Relaxed crystal structures

ZrCuAl2 (P4/mmm), relaxed in r2SCAN:
{"group": "P4/mmm", "cell": {"a": 4.044, "c": 3.966}, "sites": [["Zr", "1a", 0, 0, 0], ["Cu", "1c", 0.5, 0.5, 0], ["Al", "2e", 0, 0.5, 0.5]]}
